Relaxed structures from a DFT study of the aqueous cleavage of the Si-O bond of SiF3-OSi(OH)3 (a cluster model of SiO2) by H2SO4; 3 further explicit waters, its parts already together

They can include metastable forms and fragments. Learned potentials proposed many of the starting structures.

The reactants' complex (3 F, 11 H, 11 O, 1 S and 2 Si atoms, singlet), relaxed in B3LYP-D4 in a continuum of water:
28
pbc="F F F"
O -3.336 1.12 0.566
Si -1.906 0.495 0.113
O -0.621 1.242 0.799
O -2.015 -1.076 0.476
O -1.672 0.746 -1.491
Si -1.341 0.405 -2.996
F -2.62 0.693 -3.897
F -0.993 -1.119 -3.251
F -0.197 1.311 -3.607
O 2.911 0.231 0.08
S 2.204 0.668 -1.14
O 3.101 1.126 -2.178
O 1.223 -0.329 -1.575
O 1.383 1.967 -0.739
O 0.319 -2.349 0.008
O 0.234 0.343 3.192
O 1.775 -1.281 1.842
H -3.491 2.073 0.487
H 0.63 1.73 -0.113
H -1.222 -1.648 0.321
H 0.708 0.967 3.769
H 1.166 -1.835 1.24
H 0.692 -1.772 -0.702
H 0.414 -3.268 -0.287
H -0.441 -0.074 3.754
H -0.349 0.989 1.72
H 2.26 -0.662 1.192
H 1.186 -0.692 2.421

The products' complex (3 F, 11 H, 11 O, 1 S and 2 Si atoms, singlet), relaxed in B3LYP-D4 in a continuum of water:
28
pbc="F F F"
O 1.083 -2.265 -0.381
Si 2.065 -1.243 0.466
O 1.87 0.207 -0.275
O 3.598 -1.779 0.502
O 1.679 -1.092 2.034
Si -2.202 0.281 1.554
F -2.976 -0.701 2.656
F -3.193 1.52 1.863
F -0.818 0.223 2.419
O -0.356 2.969 -1.08
S -0.557 2.606 0.307
O 0.83 2.26 0.945
O -1.136 3.598 1.165
O -1.329 1.301 0.307
O -0.943 -1.292 -1.72
O 0.461 0.713 -2.527
O -2.483 -0.753 0.286
H 1.101 -3.219 -0.201
H 1.538 0.282 -1.206
H 4.045 -2.014 -0.325
H -0.499 -0.459 -2.11
H 1.287 1.483 0.475
H 0.834 -0.671 2.273
H -0.196 -1.776 -1.243
H 0.139 1.6 -2.254
H 0.738 0.782 -3.454
H -1.587 -1.01 -0.985
H -2.994 -1.548 0.509

An intermediate (3 F, 11 H, 11 O, 1 S and 2 Si atoms, singlet), relaxed in B3LYP-D4 in a continuum of water:
28
pbc="F F F"
O 0.007 0.485 2.747
Si -0.788 -0.572 1.77
O -1.136 -1.862 2.693
O -2.146 0.085 1.11
O 0.192 -0.799 0.524
Si 0.808 -1.72 -0.685
F -0.133 -2.206 -1.938
F 2.393 -2.071 -0.702
F 0.477 -3.165 0.099
O 0.585 1.977 -0.955
S 1.71 1.127 -1.39
O 2.338 1.601 -2.608
O 1.14 -0.267 -1.708
O 2.69 0.98 -0.286
O -1.879 1.299 -1.222
O -2.069 -0.478 -3.024
O 2.221 1.626 2.071
H -0.321 0.689 3.637
H -1.717 -2.563 2.36
H -2.922 0.284 1.658
H -0.901 1.584 -1.169
H -2.078 0.846 -0.348
H -1.379 -1.138 -2.817
H -1.842 -0.135 -3.904
H -1.961 0.588 -1.974
H 1.361 1.179 2.38
H 2.951 1.279 2.615
H 2.397 1.35 1.067

An intermediate (3 F, 11 H, 11 O, 1 S and 2 Si atoms, singlet), relaxed in B3LYP-D4 in a continuum of water:
28
pbc="F F F"
O -1.715 0.183 1.766
Si -0.451 -0.82 1.792
O 0.905 -0.275 2.491
O -0.984 -2.161 2.524
O -0.043 -1.12 0.166
Si 1.522 -1.923 -0.549
F 1.464 -2.886 0.749
F 0.626 -2.131 -1.874
F 2.793 -2.753 -1.189
O 1.584 1.574 0.577
S 2.227 1.033 -0.622
O 3.573 1.507 -0.83
O 1.375 1.128 -1.811
O 2.403 -0.528 -0.347
O -2.086 -0.775 -1.416
O -1.168 1.655 -1.754
O -1.044 2.575 0.637
H -1.585 1.1 1.42
H 1.345 0.464 2.016
H -0.394 -2.925 2.618
H -0.178 1.454 -1.836
H -1.621 0.755 -1.685
H -1.254 2.103 -0.838
H -2.94 -0.86 -0.958
H -0.817 -1.031 -0.485
H -2.145 -1.341 -2.205
H -0.068 2.535 0.726
H -1.323 3.462 0.916

An intermediate (3 F, 11 H, 11 O, 1 S and 2 Si atoms, singlet), relaxed in B3LYP-D4 in a continuum of water:
28
pbc="F F F"
O 0.893 0.181 2.413
Si 1.317 -0.963 1.309
O 1.908 -2.307 1.999
O 2.367 -0.331 0.204
O -0.016 -1.273 0.488
Si -1.353 -2.081 0.016
F -2.75 -1.759 0.771
F -1.273 -2.967 -1.341
F -1.095 -3.421 0.964
O -2.208 1.55 0.193
S -1.365 2.574 0.816
O -0.09 2.748 0.104
O -2.063 3.814 1.065
O -0.995 2.049 2.268
O -0.099 -0.168 -3.087
O -1.818 -0.672 -1.114
O 1.322 1.341 -1.513
H 1.536 0.498 3.068
H 2.741 -2.3 2.495
H 3.302 -0.194 0.424
H -0.471 0.252 -3.881
H 1.804 0.702 -0.898
H -1.936 0.208 -0.646
H 0.391 -0.947 -3.404
H -1.205 -0.512 -1.886
H -0.308 1.318 2.26
H 0.688 1.876 -0.922
H 0.776 0.784 -2.163

An intermediate (3 F, 11 H, 11 O, 1 S and 2 Si atoms, singlet), relaxed in B3LYP-D4 in a continuum of water:
28
pbc="F F F"
O -1.043 1.812 3.158
Si -0.688 1.28 1.664
O -0.722 2.511 0.562
O 0.852 0.663 1.78
O -1.636 0.129 1.109
Si -1.706 -1.165 -0.019
F -1.498 -2.425 -1.099
F -2.964 -0.511 -0.884
F -2.658 -2.09 0.983
O 0.998 1.166 -2.347
S -0.382 0.695 -2.253
O -1.296 1.919 -1.903
O -0.935 0.131 -3.45
O -0.429 -0.213 -1.066
O 2.425 0.201 -0.315
O 2.006 -2.316 -0.759
O -0.131 -1.883 0.819
H -1.864 2.299 3.325
H -0.229 3.331 0.73
H 1.388 0.861 2.566
H 1.961 0.643 -1.091
H -1.089 2.262 -0.972
H 2.35 -0.804 -0.483
H 1.874 0.398 0.507
H 1.838 -2.486 -1.702
H 2.676 -2.964 -0.486
H 0.317 -1.264 1.43
H 0.584 -2.183 0.196

An intermediate (3 F, 11 H, 11 O, 1 S and 2 Si atoms, singlet), relaxed in B3LYP-D4 in a continuum of water:
28
pbc="F F F"
O -0.151 -0.047 3.816
Si -0.336 -0.386 2.243
O 1.128 -0.857 1.678
O -1.43 -1.522 1.976
O -0.774 1.065 1.488
Si -1.002 1.606 -0.39
F -0.938 3.145 0.24
F -2.635 1.473 -0.175
F -1.09 2.098 -1.963
O -2.28 -0.651 -2.592
S -1.647 -1.193 -1.41
O -2.604 -1.635 -0.387
O -0.76 -0.091 -0.733
O -0.664 -2.251 -1.715
O 0.857 1.681 -0.426
O 2.327 0.163 -1.996
O 1.647 -1.97 -0.661
H -0.913 0.165 4.377
H 1.907 -0.313 1.88
H -1.927 -1.602 1.115
H 1.239 2.575 -0.419
H 1.385 1.112 -1.065
H 3.264 0.422 -2.016
H -0.859 1.842 2.07
H 2.041 0.124 -2.925
H 0.725 -2.153 -1.073
H 2.016 -1.193 -1.197
H 1.474 -1.606 0.261
